Relaxed structures: Fm-3m Cu(100) on Cmc21 Ca3Ti2O7(100)

9 cells of Cu(100) on 2 of Ca3Ti2O7(100), with [01-1] along [011]; the film is strained by +1.5% and +0.9% in the plane and −1.7% along its normal. The learned potential PET-MAD placed the film on the substrate, for up to three pairs of terminations. DFT then relaxed up to 6 Å on each side of the interface, with the rest of the substrate held and the rest of the film rigid, and the same atoms of each slab alone.

The interface (Ca24Cu63O56Ti16), relaxed in r2SCAN+rVV10:
159
Lattice="5.3996 5.4357 0 -5.3996 5.4357 0 0 0 43.2" pbc="T T F"
O 1.698 2.784 6.665
O -1.695 5.501 6.666
O 3.705 5.501 6.666
O 1.698 8.219 6.665
Ca -1.449 3.181 6.877
Ca -3.943 5.895 6.877
Ca 1.457 5.895 6.877
Ca -1.449 8.617 6.877
O -0.248 1.801 8.288
O 0.252 4.52 8.289
O -0.248 7.237 8.288
O 0.252 9.956 8.289
Ti 1.35 2.978 8.52
Ti -1.346 5.697 8.521
Ti 4.054 5.697 8.521
Ti 1.35 8.413 8.52
O -2.453 4.013 8.823
O 2.946 4.013 8.823
O -2.944 6.73 8.822
O 2.455 6.73 8.822
Ca -1.359 2.73 10.485
O 0.969 3.008 10.47
Ca -4.036 5.445 10.484
Ca 1.363 5.445 10.484
O -0.968 5.726 10.469
O 4.432 5.726 10.469
Ca -1.359 8.165 10.485
O 0.969 8.444 10.47
O -2.491 4.061 12.093
O 2.909 4.061 12.093
O -2.909 6.779 12.093
O 2.491 6.779 12.093
Ti 1.348 2.946 12.388
Ti -1.348 5.663 12.388
Ti 4.052 5.664 12.388
Ti 1.348 8.381 12.388
O -0.211 1.768 12.626
O 0.211 4.486 12.626
O -0.211 7.203 12.626
O 0.211 9.921 12.626
Ca -1.393 3.125 14.1
Ca -4.006 5.843 14.1
Ca 1.393 5.843 14.1
Ca -1.393 8.561 14.1
O 1.687 2.821 14.294
O -1.687 5.539 14.294
O 3.713 5.539 14.294
O 1.687 8.257 14.294
O -1.013 2.821 16.327
O -4.387 5.539 16.327
O 1.013 5.539 16.327
O -1.013 8.257 16.327
Ca 1.306 3.125 16.521
Ca -1.306 5.843 16.521
Ca 4.093 5.843 16.521
Ca 1.306 8.561 16.521
O -2.489 4.486 17.995
O 2.911 4.486 17.995
O -2.911 7.203 17.995
O 2.489 7.203 17.995
Ti -1.352 2.946 18.233
Ti -4.048 5.664 18.233
Ti 1.352 5.664 18.233
Ti -1.352 8.381 18.233
O -0.209 1.343 18.528
O 0.209 4.061 18.528
O -0.209 6.779 18.528
O 0.209 9.497 18.528
Ca 1.343 2.716 20.137
Ca 4.049 5.446 20.141
O -3.666 5.686 20.148
O -1.7 8.453 20.149
O -1.754 3.004 20.165
Ca -1.308 5.433 20.169
O 1.726 5.754 20.164
Ca 1.324 8.165 20.164
O -0.232 1.317 21.764
O 0.221 4.042 21.75
O -0.214 6.764 21.851
O 0.241 9.476 21.87
Ti -1.344 2.955 22.095
Ti -4.042 5.677 22.065
Ti 1.371 5.663 22.114
Ti -1.352 8.382 22.082
O -2.917 7.218 22.197
O 2.95 4.518 22.274
O -2.478 4.495 22.361
O 2.467 7.224 22.408
Ca 1.349 3.054 23.691
Ca -1.274 5.819 23.792
Ca 4.11 5.876 23.767
Ca 1.261 8.634 23.829
O -0.913 2.816 23.956
O 1.032 5.386 23.975
O -4.346 5.712 23.975
O -1.17 8.244 23.991
Cu -4.008 6.34 25.93
Cu -2.006 8.342 25.936
Cu -0.624 2.901 25.964
Cu 1.38 4.93 25.963
Cu -2.216 4.719 26.419
Cu 3.172 6.532 26.444
Cu -0.4 10.143 26.421
Cu -0.387 6.558 26.459
Cu 1.423 8.334 26.576
Cu 1.39 2.905 27.549
Cu -0.315 1.176 27.923
Cu -0.318 4.636 27.927
Cu 3.099 4.623 27.91
Cu -2.303 6.624 27.909
Cu -2.114 2.912 28.071
Cu -4.008 4.79 28.063
Cu 1.395 6.462 28.088
Cu -0.467 8.355 28.072
Cu -0.345 2.908 29.736
Cu -2.178 4.748 29.723
Cu 1.399 4.673 29.74
Cu -0.437 6.512 29.724
Cu 3.226 6.507 29.725
Cu -4.001 6.576 29.736
Cu -2.254 8.344 29.733
Cu 1.404 8.348 29.739
Cu -0.432 10.181 29.726
Cu -0.402 1.097 31.505
Cu -2.202 2.909 31.505
Cu 1.398 2.909 31.505
Cu -4.001 4.721 31.505
Cu -0.402 4.721 31.505
Cu 3.198 4.721 31.505
Cu -2.202 6.533 31.505
Cu 1.398 6.533 31.505
Cu -0.402 8.345 31.505
Cu -0.402 2.91 33.227
Cu -2.202 4.722 33.227
Cu 1.398 4.722 33.227
Cu -4.002 6.534 33.227
Cu -0.402 6.534 33.227
Cu 3.197 6.534 33.227
Cu -2.202 8.345 33.227
Cu 1.398 8.345 33.227
Cu -0.402 10.157 33.227
Cu -0.405 1.096 34.977
Cu -2.204 2.908 34.977
Cu 1.395 2.908 34.977
Cu -4.004 4.72 34.977
Cu -0.404 4.72 34.977
Cu 3.195 4.72 34.977
Cu -2.204 6.532 34.977
Cu 1.395 6.532 34.977
Cu -0.405 8.344 34.977
Cu -0.405 2.907 36.665
Cu -2.205 4.719 36.665
Cu 1.395 4.719 36.665
Cu -4.005 6.531 36.665
Cu -0.405 6.531 36.665
Cu 3.195 6.531 36.665
Cu -2.205 8.343 36.665
Cu 1.395 8.343 36.665
Cu -0.405 10.155 36.665

The strained slab of Fm-3m Cu(100) alone (Cu63), relaxed in r2SCAN+rVV10:
63
Lattice="5.3996 5.4357 0 -5.3996 5.4357 0 0 0 24" pbc="T T F"
Cu -0.381 2.922 6.774
Cu -2.18 4.734 6.774
Cu 1.419 4.734 6.774
Cu -3.981 6.546 6.774
Cu -0.38 6.547 6.774
Cu 3.219 6.546 6.774
Cu -2.181 8.358 6.774
Cu 1.42 8.358 6.774
Cu -0.381 10.17 6.774
Cu -0.381 1.11 8.474
Cu -2.18 2.922 8.474
Cu 1.419 2.922 8.474
Cu -3.98 4.734 8.474
Cu -0.381 4.734 8.474
Cu 3.219 4.734 8.474
Cu -2.18 6.546 8.474
Cu 1.419 6.546 8.474
Cu -0.381 8.358 8.474
Cu -0.38 2.922 10.231
Cu -2.18 4.734 10.231
Cu 1.419 4.734 10.231
Cu -3.98 6.546 10.231
Cu -0.38 6.546 10.231
Cu 3.219 6.546 10.231
Cu -2.18 8.358 10.231
Cu 1.419 8.358 10.231
Cu -0.381 10.17 10.231
Cu -0.38 1.111 12.001
Cu -2.18 2.922 12.001
Cu 1.42 2.923 12.001
Cu -3.98 4.734 12.001
Cu -0.38 4.734 12.001
Cu 3.22 4.734 12.001
Cu -2.18 6.546 12.001
Cu 1.42 6.546 12.001
Cu -0.38 8.358 12.001
Cu -0.381 2.923 13.723
Cu -2.181 4.735 13.723
Cu 1.419 4.735 13.723
Cu -3.981 6.547 13.723
Cu -0.381 6.547 13.723
Cu 3.219 6.547 13.723
Cu -2.181 8.359 13.723
Cu 1.419 8.359 13.723
Cu -0.381 10.171 13.723
Cu -0.383 1.109 15.474
Cu -2.183 2.921 15.474
Cu 1.417 2.921 15.474
Cu -3.983 4.733 15.474
Cu -0.383 4.733 15.474
Cu 3.217 4.733 15.474
Cu -2.183 6.545 15.474
Cu 1.417 6.545 15.474
Cu -0.383 8.357 15.474
Cu -0.384 2.921 17.161
Cu -2.183 4.733 17.161
Cu 1.416 4.733 17.161
Cu -3.983 6.545 17.161
Cu -0.383 6.545 17.161
Cu 3.216 6.545 17.161
Cu -2.183 8.357 17.161
Cu 1.416 8.357 17.161
Cu -0.383 10.168 17.161
